Relaxed structures from a DFT study of TiI4 adsorbed on Si-terminated TiSi(210) (axes b < c < a)

They can include metastable forms and reference structures, such as a clean host or a free molecule. Learned potentials proposed many of the starting structures, and made any amorphous part.

A slab (I4Si32Ti33), relaxed in rev-vdW-DF2 with the first 36 atoms held:
69
Lattice="10.9641 0 0 -4.5495 8.8918 0 0 0 25" pbc="T T F"
Si -0.157 1.901 6
Si 4.657 3.206 6
Si -2.432 6.347 6
Si 2.382 7.652 6
Ti 2.087 3.151 6.142
Ti 6.984 4.295 6.142
Ti -0.188 7.597 6.142
Ti 4.709 8.741 6.142
Ti 1.447 0.019 6.636
Ti 6.344 1.162 6.636
Ti -0.828 4.465 6.636
Ti 4.069 5.608 6.636
Si 3.774 1.107 6.778
Si 8.588 2.413 6.778
Si 1.499 5.553 6.778
Si 6.313 6.859 6.778
Si 8.401 0.67 8.426
Si 2.251 1.975 8.426
Si 6.126 5.116 8.426
Si -0.024 6.421 8.426
Ti -0.319 1.92 8.568
Ti 4.578 3.064 8.568
Ti -2.594 6.366 8.568
Ti 2.303 7.51 8.568
Ti 7.73 3.234 9.062
Ti 1.663 4.377 9.062
Ti 5.455 7.68 9.062
Ti -0.612 8.823 9.062
Si 6.182 1.181 9.204
Si -0.907 4.322 9.204
Si 3.907 5.627 9.204
Si -3.182 8.768 9.204
Si -0.155 0.744 10.852
Si 3.72 3.885 10.852
Si -2.43 5.19 10.852
Si 1.445 8.331 10.852
Ti 8.225 0.692 11.042
Ti 2.175 1.829 11.038
Ti 5.966 5.128 11.018
Ti -0.094 6.266 11.003
Ti 3.06 6.474 11.442
Ti 5.326 2.034 11.479
Ti -0.73 3.145 11.509
Ti -3.005 7.594 11.492
Si -0.748 8.816 11.635
Si 7.641 3.125 11.674
Si 1.522 4.356 11.666
Si 5.38 7.559 11.659
Ti 3.621 3.864 13.325
Ti -0.193 0.613 13.351
Ti -2.45 5.057 13.356
Si -0.976 7.1 13.379
Ti 1.263 8.367 13.445
Si 3.871 8.389 13.421
Si 1.34 2.681 13.514
Si 6.208 4.009 13.51
Ti 3.016 0.784 13.873
Ti 0.666 5.226 13.95
Si 2.961 6.245 13.932
Ti 7.87 1.9 13.954
Ti 5.55 6.431 13.98
Si 5.258 1.967 14.097
Si -0.896 3.159 14.168
Si -3.157 7.608 14.163
Ti 2.819 7.725 15.886
I 0.008 8.722 16.225
I 8.059 1.39 16.738
I 1.398 5.357 16.735
I 5.235 6.628 16.773

A slab (I4Si32Ti33), relaxed in rev-vdW-DF2 with the first 36 atoms held:
69
Lattice="10.9641 0 0 -4.5495 8.8918 0 0 0 25" pbc="T T F"
Si -0.157 1.901 6
Si 4.657 3.206 6
Si -2.432 6.347 6
Si 2.382 7.652 6
Ti 2.087 3.151 6.142
Ti 6.984 4.295 6.142
Ti -0.188 7.597 6.142
Ti 4.709 8.741 6.142
Ti 1.447 0.019 6.636
Ti 6.344 1.162 6.636
Ti -0.828 4.465 6.636
Ti 4.069 5.608 6.636
Si 3.774 1.107 6.778
Si 8.588 2.413 6.778
Si 1.499 5.553 6.778
Si 6.313 6.859 6.778
Si 8.401 0.67 8.426
Si 2.251 1.975 8.426
Si 6.126 5.116 8.426
Si -0.024 6.421 8.426
Ti -0.319 1.92 8.568
Ti 4.578 3.064 8.568
Ti -2.594 6.366 8.568
Ti 2.303 7.51 8.568
Ti 7.73 3.234 9.062
Ti 1.663 4.377 9.062
Ti 5.455 7.68 9.062
Ti -0.612 8.823 9.062
Si 6.182 1.181 9.204
Si -0.907 4.322 9.204
Si 3.907 5.627 9.204
Si -3.182 8.768 9.204
Si -0.155 0.744 10.852
Si 3.72 3.885 10.852
Si -2.43 5.19 10.852
Si 1.445 8.331 10.852
Ti 8.231 0.68 11.039
Ti 2.157 1.847 11.014
Ti 5.961 5.136 11.009
Ti -0.1 6.264 11.027
Ti 5.33 2.026 11.471
Ti -0.738 3.139 11.486
Ti 3.051 6.439 11.497
Ti -3.002 7.602 11.47
Si 7.644 3.12 11.622
Si 5.361 7.559 11.648
Si -0.753 8.849 11.629
Si 1.51 4.359 11.663
Ti -0.242 0.651 13.337
Ti 3.594 3.913 13.339
Si -0.968 7.134 13.312
Si 6.162 3.907 13.413
Ti -2.501 5.059 13.433
Si 1.303 2.714 13.497
Ti 1.271 8.345 13.517
Si 3.913 8.328 13.488
Ti 7.831 1.874 13.79
Ti 2.928 0.8 13.875
Ti 0.622 5.258 13.892
Ti 5.627 6.343 13.867
Si -3.197 7.705 14.037
Si 5.191 1.912 14.104
Si -0.961 3.107 14.141
Si 3.006 6.241 14.149
Ti -0.903 7.336 15.783
I 7.631 5.636 16.23
I 1.632 8.564 16.406
I 2.589 0.813 16.705
I 0.433 5.084 16.698

A slab (I4Si32Ti33), relaxed in rev-vdW-DF2 with the first 36 atoms held:
69
Lattice="10.9641 0 0 -4.5495 8.8918 0 0 0 25" pbc="T T F"
Si -0.157 1.901 6
Si 4.657 3.206 6
Si -2.432 6.347 6
Si 2.382 7.652 6
Ti 2.087 3.151 6.142
Ti 6.984 4.295 6.142
Ti -0.188 7.597 6.142
Ti 4.709 8.741 6.142
Ti 1.447 0.019 6.636
Ti 6.344 1.162 6.636
Ti -0.828 4.465 6.636
Ti 4.069 5.608 6.636
Si 3.774 1.107 6.778
Si 8.588 2.413 6.778
Si 1.499 5.553 6.778
Si 6.313 6.859 6.778
Si 8.401 0.67 8.426
Si 2.251 1.975 8.426
Si 6.126 5.116 8.426
Si -0.024 6.421 8.426
Ti -0.319 1.92 8.568
Ti 4.578 3.064 8.568
Ti -2.594 6.366 8.568
Ti 2.303 7.51 8.568
Ti 7.73 3.234 9.062
Ti 1.663 4.377 9.062
Ti 5.455 7.68 9.062
Ti -0.612 8.823 9.062
Si 6.182 1.181 9.204
Si -0.907 4.322 9.204
Si 3.907 5.627 9.204
Si -3.182 8.768 9.204
Si -0.155 0.744 10.852
Si 3.72 3.885 10.852
Si -2.43 5.19 10.852
Si 1.445 8.331 10.852
Ti 8.233 0.682 11.025
Ti 2.164 1.833 11.025
Ti 5.96 5.15 11.01
Ti -0.1 6.275 11.031
Ti 5.324 2.007 11.431
Ti -0.733 3.145 11.505
Ti 3.051 6.46 11.453
Ti -3.026 7.592 11.493
Si 7.647 3.11 11.633
Si 1.526 4.36 11.64
Si -0.769 8.812 11.65
Si 5.351 7.573 11.66
Ti -2.474 5.076 13.345
Ti -0.207 0.639 13.355
Ti 3.606 3.944 13.428
Si 6.219 3.953 13.37
Si 1.314 2.738 13.508
Si -1.018 7.165 13.456
Ti 1.285 8.321 13.451
Si 3.911 8.394 13.513
Ti 0.642 5.293 13.799
Ti 2.885 0.796 13.906
Si 5.223 1.844 13.895
Ti 7.849 1.937 13.935
Ti 5.545 6.306 13.856
Si 2.958 6.3 14.027
Si -0.91 3.207 14.171
Si -3.255 7.577 14.157
Ti 5.211 1.388 16.194
I 4.528 4.229 16.382
I 1.195 7.58 16.392
I 2.589 0.899 16.706
I 7.82 1.949 16.757
